Computed properties of Mg2MoN2F (P-6m2)

This crystal was built from Mg2MoN2Cl (P-6m2; itself a randomly generated crystal) by replacing Cl by F.

Method
The geometry is from PBEsol (Quantum ESPRESSO, 50 Ry cutoff) under symmetry constraints. Values from the machine-learned potential PET-MAD-S 1.6 and revPBE (VASP) follow a separate relaxation.

Computing times, on virtual CPUs of a shared server
Method | k-points | One run
PBEsol (Quantum ESPRESSO) | 15×15×4 | 83 s on 4 CPUs
revPBE (VASP) | 15×15×4 | not given
rSCAN (VASP) | 15×15×4 | not given
PET-MAD-S 1.6 | n/a | under 1 s on 1 CPU
One run is the wall time to compute the 6-atom cell from scratch, at fixed geometry with those k-points, plus any analysis of its bands, orbitals and charges, which differs between methods.

The density of states is a broadened average over interpolated bands, and can be 20% or more from the value at the Fermi level itself.

Structure
data_Mg2MoN2F
_symmetry_space_group_name_H-M 'P-6m2'
_symmetry_Int_Tables_number 187
_cell_length_a 2.984
_cell_length_b 2.984
_cell_length_c 8.805
_cell_angle_alpha 90
_cell_angle_beta 90
_cell_angle_gamma 120
loop_
_atom_site_label
_atom_site_fract_x
_atom_site_fract_y
_atom_site_fract_z
N1 0 0 0.3488
Mg1 0.6667 0.3333 0.214
F1 0.6667 0.3333 0
Mo1 0.3333 0.6667 0.5

Properties
Property | Method and value
Formation energy (eV/atom) | PBEsol gives −1.237, PET-MAD-S 1.6 gives −1.398
Volume per atom (Å³) | PBEsol gives 11.32, PET-MAD-S 1.6 gives 11.18, revPBE gives 11.87
Bulk modulus (GPa) | PET-MAD-S 1.6 gives 165
Density of states at E_F (states/eV per atom) | PBEsol gives 0.33, revPBE gives 0.41

It has no band gap in PBEsol.

Stability
At 0 K, PET-MAD-S 1.6 finds no imaginary vibration in a supercell of 24 atoms.